Relaxed structures from a DFT study of the etch step (*Ge)(*GeH)(*Si)SiH + HCl(g) → (*GeH)(*Si)SiHCl + *GeH (HCl breaking the Si-Ge back bond) on Si0.5Ge0.5(100)-(2×1), with one H on each dimer atom

They can include metastable forms, forms that only their symmetry keeps from distorting, and reference structures, such as a clean host or a free molecule. Many lattices were held, and may come from another functional. Learned potentials proposed many of the starting structures, and made any amorphous part.

A slab (1 Cl, 28 Ge, 25 H and 28 Si atoms), relaxed in r2SCAN+rVV10 with the first 32 atoms held:
82
Lattice="11.0667 0 0 0 11.0667 0 0 0 25" pbc="T T F"
H 3.598 0.842 6.015
H 9.121 0.841 6.005
H 4.704 1.916 6.021
H 10.257 1.954 6.036
H 0.807 3.582 6.037
H 6.372 3.599 6.016
H 1.93 4.685 6.029
H 7.483 4.721 6.046
H 9.133 6.326 6.044
H 3.584 6.371 6
H 4.724 7.489 6.036
H 10.237 7.505 6.044
H 0.831 9.102 6.049
H 6.342 9.119 6.042
H 1.928 10.234 6.016
H 7.467 10.225 6.018
Ge 2.767 0 6.959
Ge 8.3 0 6.959
Si 0 2.767 6.959
Ge 5.533 2.767 6.959
Ge 2.767 5.533 6.959
Si 8.3 5.533 6.959
Si 0 8.3 6.959
Si 5.533 8.3 6.959
Si 1.383 1.383 8.343
Ge 6.917 1.383 8.343
Si 4.15 4.15 8.343
Ge 9.683 4.15 8.343
Si 1.383 6.917 8.343
Si 6.917 6.917 8.343
Ge 4.15 9.683 8.343
Ge 9.683 9.683 8.343
Si 2.722 2.81 9.675
Si 0.055 5.512 9.706
Ge 5.53 5.535 9.728
Ge 2.751 8.279 9.746
Si 8.258 8.3 9.689
Si 5.548 11.048 9.718
Ge 11.065 0.045 9.765
Ge 8.332 2.742 9.793
Ge 4.114 1.386 10.991
Ge 9.669 6.9 10.992
Si 1.367 4.128 11.141
Si 6.932 4.166 11.069
Si 1.394 9.701 11.066
Si 9.717 1.401 11.237
Ge 4.153 6.916 11.232
Ge 6.905 9.664 11.172
Ge 5.532 2.776 12.377
Si 8.279 5.543 12.364
Ge 11.056 8.321 12.381
Si 2.765 11.054 12.363
Si 0.039 2.765 12.586
Ge 2.723 5.49 12.638
Si 5.53 8.305 12.646
Ge 8.342 11.056 12.639
Si 1.457 1.285 13.825
Si 6.988 6.844 13.844
Si 4.076 9.773 13.842
Ge 6.826 1.427 13.939
Ge 9.635 4.239 13.863
Si 9.778 9.611 13.924
Ge 4.214 4.064 13.97
Ge 1.286 6.986 13.964
Si 4.995 0.44 15.119
Si 6.078 5.065 15.095
Ge 8.789 7.787 15.134
Ge 2.262 8.89 15.148
Si 0.501 10.602 15.079
Ge 3.257 2.157 15.165
Ge 7.784 3.307 15.168
Si 10.513 6.053 15.16
H 5.35 0.021 16.506
H 5.761 5.488 16.503
H 0.155 11.023 16.468
H 2.827 2.478 16.61
H 8.181 2.982 16.626
H 10.821 5.651 16.561
H 8.349 8.16 16.567
H 2.671 8.588 16.604
H 4.003 5.511 16.999
Cl 2.752 5.55 17.311

A slab (1 Cl, 28 Ge, 25 H and 28 Si atoms), relaxed in r2SCAN+rVV10 with the first 32 atoms held:
82
Lattice="11.0667 0 0 0 11.0667 0 0 0 25" pbc="T T F"
H 3.598 0.842 6.015
H 9.121 0.841 6.005
H 4.704 1.916 6.021
H 10.257 1.954 6.036
H 0.807 3.582 6.037
H 6.372 3.599 6.016
H 1.93 4.685 6.029
H 7.483 4.721 6.046
H 9.133 6.326 6.044
H 3.584 6.371 6
H 4.724 7.489 6.036
H 10.237 7.505 6.044
H 0.831 9.102 6.049
H 6.342 9.119 6.042
H 1.928 10.234 6.016
H 7.467 10.225 6.018
Ge 2.767 0 6.959
Ge 8.3 0 6.959
Si 0 2.767 6.959
Ge 5.533 2.767 6.959
Ge 2.767 5.533 6.959
Si 8.3 5.533 6.959
Si 0 8.3 6.959
Si 5.533 8.3 6.959
Si 1.383 1.383 8.343
Ge 6.917 1.383 8.343
Si 4.15 4.15 8.343
Ge 9.683 4.15 8.343
Si 1.383 6.917 8.343
Si 6.917 6.917 8.343
Ge 4.15 9.683 8.343
Ge 9.683 9.683 8.343
Si 2.723 2.808 9.674
Si 0.057 5.511 9.705
Ge 5.53 5.536 9.728
Ge 2.752 8.279 9.746
Si 8.258 8.3 9.688
Si 5.548 11.048 9.719
Ge 11.064 0.046 9.765
Ge 8.331 2.744 9.792
Ge 4.116 1.387 10.992
Ge 9.667 6.897 10.989
Si 1.37 4.126 11.139
Si 6.931 4.166 11.069
Si 1.396 9.703 11.066
Si 9.717 1.403 11.237
Ge 4.156 6.919 11.232
Ge 6.906 9.665 11.172
Ge 5.529 2.782 12.379
Si 8.278 5.544 12.362
Ge 11.053 8.323 12.374
Si 2.768 11.056 12.365
Si 0.04 2.766 12.586
Ge 2.73 5.484 12.634
Si 5.538 8.302 12.646
Ge 8.34 11.061 12.639
Si 1.462 1.29 13.829
Si 6.988 6.837 13.846
Si 4.09 9.777 13.84
Ge 6.828 1.436 13.938
Ge 9.633 4.238 13.859
Ge 1.276 6.972 13.948
Si 9.776 9.612 13.92
Ge 4.229 4.079 13.977
Si 4.998 0.449 15.122
Si 6.077 5.081 15.127
Ge 8.787 7.79 15.129
Ge 2.253 8.888 15.109
Si 0.497 10.605 15.077
Ge 3.262 2.171 15.164
Ge 7.78 3.32 15.166
Si 10.505 6.052 15.157
H 5.351 0.026 16.509
H 5.768 5.5 16.521
H 0.166 11.008 16.475
H 2.827 2.49 16.611
H 8.193 2.976 16.616
H 10.817 5.655 16.557
H 8.352 8.165 16.563
H 2.66 8.569 16.581
H 2.716 6.797 17.103
Cl 2.76 5.53 17.338

A slab (1 Cl, 28 Ge, 25 H and 28 Si atoms), relaxed in r2SCAN+rVV10 with the first 32 atoms held:
82
Lattice="11.0667 0 0 0 11.0667 0 0 0 25" pbc="T T F"
H 3.598 0.842 6.015
H 9.121 0.841 6.005
H 4.704 1.916 6.021
H 10.257 1.954 6.036
H 0.807 3.582 6.037
H 6.372 3.599 6.016
H 1.93 4.685 6.029
H 7.483 4.721 6.046
H 9.133 6.326 6.044
H 3.584 6.371 6
H 4.724 7.489 6.036
H 10.237 7.505 6.044
H 0.831 9.102 6.049
H 6.342 9.119 6.042
H 1.928 10.234 6.016
H 7.467 10.225 6.018
Ge 2.767 0 6.959
Ge 8.3 0 6.959
Si 0 2.767 6.959
Ge 5.533 2.767 6.959
Ge 2.767 5.533 6.959
Si 8.3 5.533 6.959
Si 0 8.3 6.959
Si 5.533 8.3 6.959
Si 1.383 1.383 8.343
Ge 6.917 1.383 8.343
Si 4.15 4.15 8.343
Ge 9.683 4.15 8.343
Si 1.383 6.917 8.343
Si 6.917 6.917 8.343
Ge 4.15 9.683 8.343
Ge 9.683 9.683 8.343
Si 2.723 2.81 9.675
Si 0.055 5.512 9.706
Ge 5.529 5.535 9.728
Ge 2.752 8.279 9.746
Si 8.258 8.3 9.689
Si 5.549 11.048 9.718
Ge 11.064 0.046 9.766
Ge 8.331 2.744 9.792
Ge 4.115 1.387 10.991
Ge 9.669 6.9 10.993
Si 1.368 4.128 11.14
Si 6.932 4.167 11.07
Si 1.395 9.701 11.066
Si 9.717 1.403 11.237
Ge 4.154 6.917 11.232
Ge 6.905 9.665 11.173
Ge 5.535 2.774 12.378
Si 8.278 5.545 12.364
Ge 11.058 8.319 12.38
Si 2.767 11.056 12.362
Si 0.04 2.767 12.586
Ge 2.724 5.49 12.636
Si 5.531 8.306 12.646
Ge 8.343 11.058 12.639
Si 1.46 1.288 13.825
Si 6.989 6.846 13.846
Si 4.077 9.773 13.84
Ge 6.829 1.428 13.942
Ge 9.634 4.242 13.862
Si 9.781 9.613 13.922
Ge 4.218 4.065 13.966
Ge 1.287 6.985 13.965
Si 4.997 0.44 15.118
Si 6.076 5.07 15.097
Ge 8.792 7.79 15.134
Ge 2.262 8.892 15.146
Si 0.503 10.604 15.078
Ge 3.261 2.161 15.164
Ge 7.784 3.313 15.169
Si 10.513 6.054 15.161
H 5.35 0.02 16.506
H 5.751 5.489 16.503
H 0.159 11.023 16.469
H 2.83 2.481 16.609
H 8.182 2.988 16.627
H 10.818 5.649 16.562
H 8.353 8.162 16.568
H 2.672 8.588 16.602
H 3.981 5.49 17.057
Cl 2.728 5.528 17.354

A slab (1 Cl, 28 Ge, 25 H and 28 Si atoms), relaxed in r2SCAN+rVV10 with the first 32 atoms held:
82
Lattice="11.0667 0 0 0 11.0667 0 0 0 25" pbc="T T F"
H 3.598 0.842 6.015
H 9.121 0.841 6.006
H 4.704 1.916 6.021
H 10.257 1.954 6.036
H 0.807 3.582 6.037
H 6.372 3.599 6.017
H 1.93 4.685 6.029
H 7.483 4.721 6.046
H 9.133 6.326 6.044
H 3.584 6.371 6
H 4.724 7.488 6.036
H 10.237 7.505 6.044
H 0.831 9.102 6.049
H 6.342 9.119 6.042
H 1.928 10.234 6.017
H 7.467 10.225 6.018
Ge 2.767 0 6.959
Ge 8.3 0 6.959
Si 0 2.767 6.959
Ge 5.533 2.767 6.959
Ge 2.767 5.533 6.959
Si 8.3 5.533 6.959
Si 0 8.3 6.959
Si 5.533 8.3 6.959
Si 1.383 1.383 8.343
Ge 6.917 1.383 8.343
Si 4.15 4.15 8.343
Ge 9.683 4.15 8.343
Si 1.383 6.917 8.343
Si 6.917 6.917 8.343
Ge 4.15 9.683 8.343
Ge 9.683 9.683 8.343
Si 2.728 2.802 9.667
Si 0.024 5.523 9.695
Ge 5.536 5.539 9.731
Ge 2.766 8.279 9.745
Si 8.256 8.294 9.701
Si 5.558 11.026 9.727
Ge 11.064 0.049 9.764
Ge 8.332 2.752 9.794
Ge 4.129 1.377 10.984
Ge 9.647 6.893 11.025
Si 1.329 4.119 11.083
Si 6.947 4.187 11.08
Si 1.412 9.709 11.05
Si 9.709 1.405 11.235
Ge 4.168 6.918 11.243
Ge 6.904 9.632 11.212
Ge 5.551 2.782 12.354
Si 8.27 5.534 12.441
Ge 11.065 8.342 12.355
Si 2.786 11.05 12.364
Ge 2.651 5.494 12.537
Ge 8.331 0.008 12.646
Si 0.052 2.761 12.571
Si 5.542 8.261 12.734
Si 1.477 1.291 13.815
Ge 4.085 4.024 13.804
Ge 9.682 4.227 13.888
Ge 1.302 7.004 13.917
Si 9.832 9.67 13.89
Si 4.093 9.785 13.868
Ge 6.818 1.461 13.952
Si 7.052 6.842 13.998
H 5.003 5.004 14.546
Si 4.988 0.479 15.138
Ge 8.9 7.879 15.126
Ge 2.274 8.886 15.143
Si 0.534 10.622 15.077
Ge 3.246 2.194 15.157
Si 10.566 6.079 15.151
Ge 7.929 3.198 15.257
Si 6.859 5.297 15.84
H 5.343 0.075 16.529
H 10.921 5.693 16.547
H 0.168 11.038 16.463
H 2.804 2.589 16.58
H 8.513 2.637 16.576
H 8.496 8.267 16.565
H 2.66 8.526 16.594
H 7.909 5.8 16.776
Cl 5.221 5.259 17.12
